Relaxed structures from a DFT study of an O vacancy near the interface of amorphous Al2O3 on amorphous InGaZnO4

They can include metastable forms and reference structures, such as a clean host or a free molecule. Learned potentials proposed many of the starting structures, and made any amorphous part.

A reaction's end (Al52Ga20H2In20O157Zn20), relaxed in r2SCAN:
271
Lattice="11 0 0 0 11 0 0 0 25.6374" pbc="T T T"
O 7.555 9.521 0.242
Ga 8.265 3.768 0.327
O 0.28 9.947 0.252
In 2.535 3.979 0.547
Zn 6.909 0.286 0.734
Zn 3.525 0.598 0.724
O 5.724 7.206 0.71
O 8.945 5.396 0.969
Ga 5.665 5.303 1.104
In 10.945 6.159 1.116
In 3.574 7.542 1.096
O 1.384 7.741 1.146
In 9.404 9.155 1.052
O 5.815 3.254 1.197
O 3.821 5.425 1.313
Zn 10.887 2.919 1.621
O 3.317 9.868 1.64
O 3.06 2.241 1.708
O 8.981 2.753 1.724
O 0.336 1.001 1.754
Zn 1.443 9.649 1.868
O 0.891 4.474 2.126
O 5.819 0.362 2.403
O 9.644 7.601 2.491
O 8.771 10.632 2.52
Ga 5.782 2.189 2.631
Zn 8.453 5.91 2.812
O 6.404 5.534 2.896
Ga 10.348 0.334 3.143
O 4.257 7.715 3.109
Ga 2.821 2.136 3.512
O 0.375 9.737 3.525
In 4.227 9.918 3.535
Zn 8.888 2.954 3.679
O 0.988 6.672 3.749
O 7.125 2.197 3.909
O 9.725 4.774 3.934
O 4.596 2.767 3.966
Ga 0.68 4.837 4.006
Ga 10.702 7.979 3.974
Zn 5.014 4.758 4.105
In 6.042 7.379 4.228
In 7.381 10.984 4.194
O 2.895 0.455 4.252
Zn 2.813 7.037 4.259
O 1.546 3.11 4.383
O 6.022 9.438 4.434
O 10.082 1.444 4.584
O 3.333 5.271 4.805
O 7.958 6.895 4.889
Zn 1.581 10.223 5.044
O 2.904 8.829 5.095
Ga 5.782 2.472 5.568
H 8.59 3.289 5.64
O 8.721 10.05 5.568
Zn 0.182 2.725 5.796
O 6.176 4.318 5.765
In 8.378 5.008 5.761
O 10.58 8.039 5.778
O 6.646 0.927 6.032
O 0.684 4.833 6.02
O 5.191 6.993 6.125
In 2.722 4.083 6.382
O 4.178 2.389 6.618
In 8.619 8.194 6.617
In 9.748 0.383 6.721
Zn 0.208 6.5 6.789
O 0.818 10.684 6.763
In 3.85 8.31 6.895
Zn 2.835 0.906 7.074
O 1.589 2.476 7.228
O 9.88 2.401 7.281
Zn 5.495 5.47 7.258
O 4.168 10.377 7.324
O 9.168 6.176 7.361
O 1.762 7.603 7.582
O 7.02 8.805 7.811
In 6.392 10.823 7.756
Ga 0.819 9.21 7.888
H 7.46 4.163 8.027
O 3.962 4.55 8.127
O 8.438 0.331 8.419
O 10.123 8.81 8.476
O 6.058 1.875 8.649
In 8.115 2.51 8.572
Ga 4.377 2.696 8.55
In 0.282 2.976 8.87
Zn 8.309 5.442 9.015
O 4.242 8.249 9.024
O 3.34 1.118 9.124
O 6.079 5.965 9.121
Ga 3.887 10.15 9.236
O 1.969 9.678 9.335
O 10.974 1.043 9.618
Zn 2.225 7.532 9.553
In 6.331 8.088 9.633
O 9.462 3.865 9.676
O 5.666 10.376 9.883
O 1.706 3.88 10.041
Zn 1.694 0.448 10.109
Ga 9.959 7.873 10.084
Ga 4.673 5.238 10.154
O 8.282 7.047 10.22
O 4.542 3.365 10.393
O 0.464 6.889 10.384
In 9.349 0.14 10.453
Zn 5.998 1.356 10.561
O 7.948 1.691 10.674
O 3.212 6.355 10.697
Ga 2.889 2.992 11.23
O 9.744 9.305 11.294
In 1.184 5.3 11.611
O 2.195 1.374 11.696
In 9.172 3.015 11.709
O 3.4 9.323 11.767
O 5.443 5.886 11.866
Ga 4.233 7.462 11.907
Zn 7.495 6.325 11.974
O 5.916 8.432 11.96
O 5.182 1.2 12.266
O 0.006 3.587 12.303
Zn 5.045 10.291 12.297
O 8.144 4.627 12.465
O 10.056 0.974 12.554
O 2.815 4.219 12.577
Ga 0.876 1.239 12.949
Ga 9.806 8.896 13.104
O 8.3 7.743 13.246
Ga 2.3 9.095 13.268
Zn 4.388 4.9 13.36
O 0.556 8.249 13.399
O 3.291 7.332 13.46
O 0.504 5.599 13.619
Ga 5.935 2.017 13.686
O 7.795 2.183 13.764
Ga 6.685 8.435 13.784
O 1.496 10.723 13.834
O 5.876 3.83 13.985
Al 0.058 3.967 14.105
Al 7.738 4.066 14.083
O 6.261 10.191 14.053
O 0.819 2.364 14.363
Al 0.629 6.964 14.634
O 9.507 9.946 14.576
In 9.317 1.071 14.762
O 9.412 3.786 14.866
O 7.448 5.58 15.059
O 3.091 9.222 15.064
O 5.723 7.606 15.224
O 4.126 5.682 15.315
Al 3.642 7.5 15.293
O 5.329 1.448 15.379
O 10.202 7.245 15.613
Al 1.913 10.436 15.576
O 1.977 6.755 15.697
Al 6.188 10.922 15.663
O 3.057 3.368 15.796
Al 5.81 5.698 15.838
O 0.677 4.245 15.999
Al 2.459 5.03 16.05
Al 1.387 2.489 16.079
Al 8.639 6.494 16.051
Al 9.822 8.988 16.064
O 7.832 0.307 16.217
O 2.229 0.968 16.297
O 8.175 8.251 16.349
Al 4.585 2.75 16.405
O 0.465 9.672 16.358
O 10.499 1.861 16.518
Al 9.77 3.553 16.684
O 5.724 4.102 16.774
O 5.523 9.749 16.789
Al 6.506 8.221 16.939
O 8.914 5.146 17.2
O 8.046 2.811 17.256
O 3.945 7.662 17.278
O 6.63 6.394 17.379
Al 7.254 4.331 17.636
O 2.732 10.163 17.727
Al 7.885 1.145 17.777
O 2.5 5.206 17.827
O 4.279 1.932 17.924
Al 4.186 9.305 17.853
O 1.53 2.582 18.041
Al 2.623 1.04 18.143
Al 0.988 9.592 18.071
Al 2.72 6.87 18.323
O 10.312 3.522 18.496
O 1.36 7.947 18.542
O 10.177 9.106 18.549
O 6.468 0.536 18.649
Al 10.868 1.787 18.627
Al 1.153 4.302 18.651
O 6.737 8.509 18.717
O 0.859 0.212 18.826
O 9.302 0.817 18.772
O 0.116 5.75 18.901
Al 9.448 5.056 19.216
Al 7.193 6.793 19.158
O 7.45 4.753 19.342
O 8.934 6.843 19.321
Al 10.688 7.448 19.269
Al 5.1 1.523 19.475
O 4.545 9.349 19.642
Al 9.466 10.302 19.664
Al 6.369 9.976 19.801
O 3.32 0.903 19.897
O 3.443 6.743 19.939
O 1.882 4.243 20.343
O 0.439 1.93 20.438
O 5.934 6.402 20.358
O 5.962 2.817 20.464
O 7.979 10.178 20.524
Al 0.966 0.215 20.719
Al 4.827 7.775 20.75
Al 6.134 4.638 20.805
O 5.55 0.364 20.886
O 9.746 4.725 20.948
O 2.059 9.771 20.857
O 0.091 7.498 21
Al 3.748 10.49 20.959
Al 2.935 5.487 21.066
O 10.437 10.383 21.089
Al 1.287 3.006 21.481
O 6.184 8.788 21.474
O 4.363 4.597 21.661
Al 6.567 1.674 21.837
Al 0.035 5.801 21.816
Al 1.648 8.189 21.779
O 3.6 8.243 22.019
O 1.804 6.294 22.154
Al 7.569 9.631 22.155
O 8.237 2.352 22.259
O 7.17 4.875 22.315
Al 8.851 4.204 22.399
O 0.99 0.494 22.54
O 2.68 2.474 22.509
O 0.417 3.987 22.63
O 3.855 10.945 22.78
Al 4.118 3.397 22.949
Al 10.595 10.264 22.879
O 6.96 0.119 23.024
O 9.046 9.097 23.002
O 5.586 2.421 23.149
O 9.773 5.961 23.098
Al 2.458 0.876 23.325
O 0.763 8.885 23.281
O 5.012 6.457 23.645
Al 6.566 5.775 23.731
Al 4.138 7.93 23.65
Al 9.266 7.481 23.777
Al 5.331 10.848 23.779
Al 8.684 1.742 23.884
O 9.98 0.546 24.197
O 9.293 3.556 24.202
O 7.567 7.186 24.211
Al 0.081 3.959 24.326
O 5.353 9.139 24.277
O 4.021 3.485 24.717
O 2.827 8.092 24.787
O 2.136 0.582 24.991
Al 5.688 2.675 25.046
Al 1.042 8.43 25.021
O 6.655 4.608 25.103
O 7.493 1.977 25.207
O 1 5.178 25.175
O 10.268 7.71 25.227
Al 6.554 8.24 25.232
O 5.177 0.835 25.262
O 0.534 2.601 25.354
Al 0.424 0.776 25.521

A reaction's end (Al52Ga20H2In20O157Zn20), relaxed in HSE06:
271
Lattice="11 0 0 0 11 0 0 0 25.6374" pbc="T T T"
O 7.556 9.458 0.22
O 0.249 9.899 0.222
Ga 8.288 3.741 0.305
In 2.562 3.951 0.472
Zn 6.912 0.232 0.663
Zn 3.526 0.558 0.662
O 5.691 7.184 0.655
In 9.386 9.062 1.043
Ga 5.669 5.296 1.062
O 8.948 5.318 1.088
In 10.923 6.125 1.149
In 3.556 7.505 1.059
O 1.369 7.701 1.116
O 5.825 3.227 1.169
O 3.817 5.388 1.279
O 3.049 2.224 1.632
O 9.06 2.673 1.626
Zn 10.973 2.884 1.614
O 3.321 9.826 1.583
O 0.376 0.95 1.713
Zn 1.443 9.632 1.817
O 0.886 4.48 2.192
O 5.833 0.323 2.347
O 9.631 7.53 2.527
O 8.774 10.566 2.462
Ga 5.816 2.143 2.585
O 6.341 5.537 2.869
Zn 8.431 5.772 2.958
Ga 10.343 0.281 3.058
O 4.253 7.696 3.057
Ga 2.837 2.039 3.425
Zn 8.866 2.86 3.541
O 0.383 9.715 3.49
In 4.248 9.879 3.459
O 1.052 6.717 3.729
O 7.137 2.125 3.875
O 4.588 2.692 3.894
Zn 4.941 4.692 3.991
Ga 1.3 4.874 3.986
Ga 10.727 7.965 3.956
O 2.908 0.373 4.128
In 7.353 10.932 4.117
In 6.008 7.33 4.212
O 1.609 3.003 4.34
O 9.297 4.559 4.273
Zn 2.873 7.112 4.289
O 6.024 9.377 4.353
O 10.085 1.415 4.474
O 3.165 5.171 4.598
O 7.826 6.819 5.032
Zn 1.594 10.22 5.007
O 2.936 8.86 5.094
Ga 5.67 2.42 5.522
O 8.693 10.043 5.484
Zn 0.191 2.885 5.673
O 6.05 4.266 5.663
O 10.546 8.056 5.752
O 6.495 0.856 5.924
O 0.822 4.9 5.919
In 8.219 4.901 6.016
O 4.956 6.918 6.022
In 2.756 4.074 6.431
In 9.772 0.458 6.475
In 8.57 8.183 6.52
O 4.132 2.369 6.632
O 0.812 10.711 6.72
Zn 0.195 6.512 6.751
In 3.822 8.36 6.907
O 9.908 2.482 7.05
Zn 2.752 0.945 7.144
O 1.549 2.532 7.226
Zn 5.488 5.492 7.219
O 4.132 10.414 7.303
O 9.269 6.291 7.447
O 1.706 7.699 7.599
In 6.387 10.846 7.69
O 7.064 8.835 7.802
Ga 0.815 9.315 7.938
O 8.41 0.524 8.119
In 8.016 2.75 8.081
O 3.975 4.567 8.056
Ga 4.394 2.714 8.575
O 6.107 1.968 8.664
O 10.129 9.101 8.676
In 0.189 2.975 8.818
O 4.277 8.297 8.989
O 3.348 1.145 9.145
Zn 8.421 5.522 9.07
O 6.135 5.959 9.071
Ga 3.912 10.21 9.203
O 2.008 9.742 9.355
O 9.257 3.758 9.531
Zn 2.246 7.592 9.549
O 10.998 1.079 9.618
In 6.347 8.108 9.619
O 5.718 10.393 9.762
In 9.357 10.928 9.936
O 1.596 3.931 9.979
Zn 1.699 0.484 10.199
Ga 4.73 5.297 10.193
Ga 9.982 7.942 10.172
O 4.426 3.457 10.342
O 8.306 7.108 10.262
H 6.673 3.602 10.434
O 0.477 6.941 10.381
Zn 6.199 1.23 10.545
O 3.282 6.445 10.665
O 8.098 1.288 10.796
H 6.94 3.934 11.049
Ga 2.8 3.073 11.171
O 9.789 9.394 11.331
In 1.149 5.352 11.576
O 2.171 1.464 11.749
In 9.137 2.775 11.71
O 3.391 9.373 11.838
O 5.495 5.941 11.859
Ga 4.254 7.525 11.919
O 5.91 8.502 11.934
Zn 7.575 6.297 12.028
O 10.898 3.681 12.14
O 5.258 1.236 12.221
O 8.224 4.558 12.45
Zn 5.005 10.353 12.402
O 2.8 4.337 12.481
O 10.166 1.148 12.902
Ga 0.985 1.304 13.137
Ga 9.812 8.958 13.121
O 8.304 7.777 13.229
Ga 2.305 9.108 13.334
Zn 4.358 4.948 13.362
O 0.566 8.269 13.436
O 3.332 7.335 13.474
O 0.515 5.597 13.63
Ga 5.932 2.066 13.676
O 7.783 2.214 13.821
Ga 6.689 8.458 13.764
O 5.879 3.883 13.943
Al 10.964 3.973 13.891
O 1.57 10.761 13.935
Al 7.775 4.068 14.081
O 6.237 10.199 14.071
O 1.033 2.661 14.354
O 9.496 9.925 14.624
Al 0.636 6.957 14.651
In 9.294 1.058 14.829
O 9.478 3.847 14.868
O 7.48 5.581 15.048
O 3.113 9.205 15.098
O 5.755 7.612 15.214
O 4.154 5.691 15.338
Al 3.669 7.491 15.306
O 5.318 1.468 15.361
O 10.211 7.224 15.631
O 1.994 6.741 15.698
Al 1.97 10.428 15.679
Al 6.175 10.943 15.669
Al 5.845 5.683 15.828
O 3.08 3.407 15.868
Al 1.4 2.543 16.121
Al 2.499 5.055 16.126
Al 8.645 6.484 16.08
Al 9.844 8.96 16.083
O 7.812 0.306 16.231
O 2.24 1.008 16.309
O 10.54 1.878 16.44
Al 4.599 2.754 16.426
O 0.71 4.272 16.407
O 8.198 8.237 16.382
O 0.482 9.653 16.381
Al 9.853 3.575 16.691
O 5.766 4.086 16.758
O 5.534 9.755 16.791
Al 6.515 8.218 16.929
O 8.081 2.787 17.241
O 8.92 5.127 17.212
O 3.966 7.672 17.287
O 6.649 6.39 17.361
Al 7.29 4.295 17.626
O 2.732 10.162 17.677
Al 7.902 1.14 17.787
Al 4.199 9.314 17.847
O 4.304 1.917 17.933
O 2.599 5.237 17.888
O 1.539 2.538 18.111
Al 0.986 9.573 18.092
Al 2.635 1.047 18.153
Al 2.76 6.895 18.356
O 10.287 3.482 18.534
Al 1.122 4.326 18.486
O 10.185 9.076 18.549
O 1.382 7.943 18.57
O 6.488 0.526 18.659
Al 10.894 1.785 18.698
O 6.726 8.49 18.713
O 9.332 0.793 18.753
O 0.093 5.749 18.848
O 0.866 0.181 18.857
Al 7.194 6.775 19.143
Al 9.453 5.037 19.215
O 7.445 4.731 19.332
O 8.928 6.824 19.336
Al 10.688 7.423 19.267
Al 5.115 1.495 19.478
O 4.548 9.345 19.633
Al 9.482 10.282 19.652
Al 6.378 9.959 19.795
O 3.348 0.866 19.886
O 3.466 6.76 19.968
O 1.834 4.269 20.3
O 5.948 6.386 20.356
O 0.435 1.887 20.485
O 5.973 2.796 20.458
O 7.993 10.159 20.505
Al 0.962 0.175 20.738
Al 6.141 4.619 20.783
Al 4.847 7.763 20.751
O 5.572 0.345 20.889
O 9.759 4.707 20.945
O 2.06 9.744 20.856
Al 2.929 5.464 21.028
O 0.106 7.456 20.991
Al 3.75 10.454 20.953
O 10.433 10.343 21.09
Al 1.293 3.027 21.436
O 6.197 8.782 21.459
O 4.357 4.565 21.626
Al 6.586 1.66 21.815
Al 0.058 5.768 21.802
Al 1.657 8.155 21.767
O 3.616 8.262 22.011
O 1.829 6.278 22.149
Al 7.585 9.619 22.133
O 8.247 2.343 22.246
O 7.171 4.85 22.302
Al 8.857 4.198 22.386
O 2.67 2.45 22.478
O 0.987 0.424 22.551
O 0.443 3.982 22.627
O 3.857 10.94 22.758
Al 4.125 3.356 22.899
Al 10.594 10.217 22.875
O 6.988 0.104 23.012
O 9.043 9.066 22.994
O 5.592 2.387 23.124
O 9.785 5.931 23.085
Al 2.451 0.854 23.298
O 0.742 8.822 23.272
O 5.025 6.456 23.612
Al 4.136 7.919 23.634
Al 6.566 5.753 23.707
Al 5.342 10.838 23.73
Al 9.271 7.45 23.755
Al 8.683 1.717 23.86
O 9.973 0.524 24.177
O 9.299 3.539 24.193
O 7.574 7.152 24.189
O 5.352 9.132 24.247
Al 0.085 3.926 24.313
O 4.041 3.468 24.668
O 2.818 8.049 24.766
O 2.127 0.542 24.959
Al 5.7 2.646 25.013
Al 1.025 8.38 25.007
O 6.674 4.602 25.094
O 5.187 0.81 25.224
O 7.492 1.96 25.176
O 0.978 5.123 25.219
O 10.246 7.649 25.229
Al 6.542 8.207 25.185
O 0.551 2.566 25.328
Al 0.416 0.735 25.48

A reaction's end (Al52Ga20H2In20O157Zn20), relaxed in HSE06:
271
Lattice="11 0 0 0 11 0 0 0 25.6374" pbc="T T T"
O 7.563 9.464 0.207
O 0.245 9.915 0.215
Ga 8.274 3.763 0.328
In 2.554 3.958 0.469
Zn 6.905 0.229 0.657
Zn 3.519 0.566 0.657
O 5.691 7.194 0.651
In 3.546 7.521 1.046
In 9.395 9.08 1.034
Ga 5.653 5.304 1.067
O 8.939 5.34 1.111
In 10.923 6.145 1.131
O 1.371 7.718 1.099
O 5.817 3.222 1.167
O 3.803 5.406 1.245
O 3.039 2.231 1.629
O 9.048 2.698 1.646
Zn 10.96 2.895 1.63
O 3.298 9.841 1.568
O 0.352 0.963 1.716
Zn 1.428 9.639 1.821
O 0.879 4.497 2.174
O 5.792 0.29 2.313
O 9.711 7.547 2.481
O 8.763 10.573 2.458
Ga 5.774 2.107 2.562
O 6.323 5.537 2.865
Zn 8.441 5.837 2.974
O 4.24 7.727 3.032
Ga 10.325 0.3 3.071
Ga 2.81 2.047 3.425
O 0.371 9.737 3.487
In 4.206 9.895 3.455
Zn 8.808 2.872 3.557
O 7.113 2.057 3.834
O 1.096 6.721 3.753
O 4.578 2.654 3.893
Ga 10.764 7.969 3.949
Zn 5 4.65 4.016
Ga 1.332 4.869 3.959
O 2.873 0.384 4.129
In 7.35 10.901 4.115
In 5.988 7.368 4.167
O 1.549 2.987 4.32
O 9.228 4.544 4.344
Zn 2.941 7.076 4.333
O 5.963 9.414 4.408
O 10.059 1.436 4.49
O 3.19 5.098 4.533
O 7.923 6.981 4.756
Zn 1.56 10.237 5.017
O 2.894 8.876 5.075
Ga 5.7 2.361 5.504
O 8.713 10.043 5.478
O 6.146 4.165 5.627
Zn 0.106 2.96 5.688
O 10.567 8.07 5.746
O 0.86 4.894 5.897
O 4.792 6.881 5.887
O 6.592 0.856 5.955
In 8.09 5.113 5.957
In 2.789 4.034 6.375
In 9.756 0.485 6.474
In 8.579 8.174 6.481
O 4.149 2.32 6.602
Zn 0.261 6.519 6.713
O 0.798 10.719 6.742
In 3.806 8.377 6.87
H 7.014 6.276 7
Zn 2.757 0.945 7.134
O 9.817 2.507 7.102
O 1.53 2.529 7.192
Zn 5.506 5.604 7.279
O 4.154 10.418 7.296
O 9.382 6.233 7.376
O 1.722 7.696 7.605
H 7.646 4.086 7.744
In 6.391 10.805 7.68
O 7.066 8.803 7.779
Ga 0.824 9.306 7.946
O 4.029 4.535 7.971
O 8.457 0.376 8.169
In 8.143 2.497 8.524
Ga 4.443 2.732 8.541
O 6.108 1.894 8.658
O 10.171 9.072 8.729
In 0.266 2.991 8.815
O 4.26 8.285 8.948
Zn 8.604 5.503 9.036
O 3.368 1.168 9.13
Ga 3.92 10.197 9.191
O 6.058 5.983 9.277
O 2.027 9.751 9.35
Zn 2.294 7.547 9.545
O 10.998 1.098 9.63
O 9.442 3.812 9.639
In 6.337 8.073 9.6
O 5.723 10.357 9.778
O 1.668 3.902 10.015
In 9.408 10.895 10.005
Zn 1.718 0.496 10.157
O 8.365 7.056 10.243
Ga 10.028 7.907 10.206
O 4.525 3.429 10.355
Ga 4.77 5.271 10.382
O 0.526 6.912 10.415
Zn 6.156 1.225 10.545
O 8.12 1.486 10.583
O 3.303 6.43 10.727
Ga 2.877 3.025 11.176
O 9.764 9.365 11.365
In 1.183 5.305 11.622
O 2.204 1.424 11.731
In 9.202 2.819 11.761
O 5.922 8.467 11.948
O 3.407 9.35 11.852
O 5.48 5.918 12.043
Zn 7.574 6.266 11.996
Ga 4.255 7.509 11.982
O 5.282 1.199 12.23
O 10.95 3.678 12.28
O 8.13 4.503 12.407
Zn 5.021 10.313 12.407
O 2.857 4.275 12.497
O 10.141 1.074 12.817
Ga 0.965 1.267 13.07
O 8.316 7.74 13.245
Ga 9.808 8.933 13.161
Ga 2.306 9.099 13.338
Zn 4.363 4.895 13.444
O 3.29 7.343 13.513
O 0.561 8.27 13.45
Ga 5.948 2.021 13.693
O 0.591 5.608 13.662
O 7.799 2.169 13.782
Ga 6.698 8.421 13.771
O 1.561 10.743 13.916
O 5.88 3.822 14.022
Al 0.066 3.99 14.071
Al 7.76 4.043 14.068
O 6.258 10.17 14.076
O 1.024 2.532 14.35
Al 0.656 6.975 14.676
O 9.5 9.924 14.652
In 9.315 1.052 14.808
O 9.448 3.804 14.856
O 7.478 5.565 15.046
O 3.131 9.22 15.112
O 5.752 7.593 15.226
Al 3.663 7.497 15.331
O 5.32 1.436 15.372
O 4.141 5.687 15.355
O 10.218 7.229 15.643
Al 1.969 10.431 15.657
Al 6.189 10.918 15.674
Al 5.841 5.675 15.831
O 1.995 6.766 15.754
O 3.087 3.4 15.85
Al 1.42 2.523 16.098
O 0.679 4.264 16.115
Al 2.466 5.044 16.102
Al 8.648 6.483 16.061
Al 9.848 8.962 16.124
O 7.82 0.316 16.226
O 2.253 0.995 16.318
Al 4.608 2.748 16.416
O 8.194 8.229 16.38
O 0.499 9.652 16.376
O 10.539 1.869 16.471
Al 9.83 3.57 16.672
O 5.759 4.086 16.777
O 5.541 9.739 16.797
Al 6.515 8.202 16.935
O 8.932 5.136 17.204
O 8.084 2.803 17.252
O 3.968 7.658 17.299
O 6.653 6.375 17.369
Al 7.288 4.315 17.627
O 2.744 10.161 17.702
Al 7.896 1.149 17.78
Al 4.202 9.303 17.849
O 4.303 1.926 17.932
O 2.527 5.211 17.871
Al 2.642 1.052 18.149
O 1.544 2.575 18.067
Al 1.006 9.582 18.083
Al 2.735 6.876 18.336
O 10.325 3.51 18.501
O 10.179 9.088 18.517
Al 10.889 1.785 18.634
Al 1.146 4.305 18.629
O 1.375 7.947 18.571
O 6.486 0.529 18.651
O 9.326 0.804 18.746
O 6.725 8.483 18.716
O 0.87 0.2 18.828
O 0.113 5.748 18.883
Al 7.199 6.773 19.148
Al 9.455 5.048 19.206
O 7.461 4.741 19.334
O 8.938 6.833 19.323
Al 10.691 7.434 19.264
Al 5.118 1.505 19.475
O 4.548 9.346 19.633
Al 9.478 10.291 19.638
Al 6.375 9.961 19.791
O 3.34 0.885 19.887
O 3.46 6.739 19.947
O 1.859 4.25 20.344
O 0.443 1.912 20.439
O 5.947 6.385 20.354
O 5.98 2.802 20.456
O 7.992 10.162 20.495
Al 0.965 0.198 20.711
Al 4.843 7.763 20.737
Al 6.145 4.622 20.791
O 2.059 9.76 20.844
O 5.566 0.352 20.88
O 9.76 4.711 20.936
Al 3.749 10.467 20.942
O 0.097 7.479 20.991
Al 2.939 5.476 21.053
O 10.439 10.359 21.067
Al 1.281 3.002 21.469
O 6.195 8.785 21.451
O 4.364 4.571 21.635
Al 6.591 1.665 21.818
Al 0.046 5.784 21.797
Al 1.651 8.175 21.763
O 3.607 8.249 21.996
O 1.813 6.285 22.144
Al 7.581 9.625 22.126
O 8.252 2.352 22.251
O 7.175 4.856 22.305
Al 8.863 4.209 22.389
O 0.981 0.469 22.521
O 2.673 2.457 22.491
O 0.414 3.973 22.63
O 3.851 10.938 22.749
Al 4.129 3.361 22.907
Al 10.593 10.244 22.859
O 6.978 0.108 22.998
O 9.046 9.081 22.977
O 5.596 2.394 23.122
O 9.772 5.943 23.071
Al 2.448 0.855 23.293
O 0.75 8.861 23.259
O 5.024 6.459 23.603
Al 4.137 7.924 23.623
Al 6.566 5.758 23.712
Al 9.266 7.466 23.743
Al 5.337 10.841 23.723
Al 8.687 1.741 23.871
O 9.977 0.541 24.167
O 9.289 3.558 24.209
O 7.572 7.162 24.181
O 5.354 9.135 24.235
Al 0.075 3.93 24.322
O 4.042 3.471 24.67
O 2.816 8.063 24.746
O 2.115 0.549 24.95
Al 5.698 2.647 25.016
Al 1.026 8.402 24.995
O 6.671 4.613 25.103
O 5.177 0.815 25.211
O 7.489 1.961 25.181
O 0.974 5.136 25.204
O 10.253 7.665 25.203
Al 6.542 8.214 25.183
O 0.544 2.577 25.337
Al 0.41 0.748 25.487
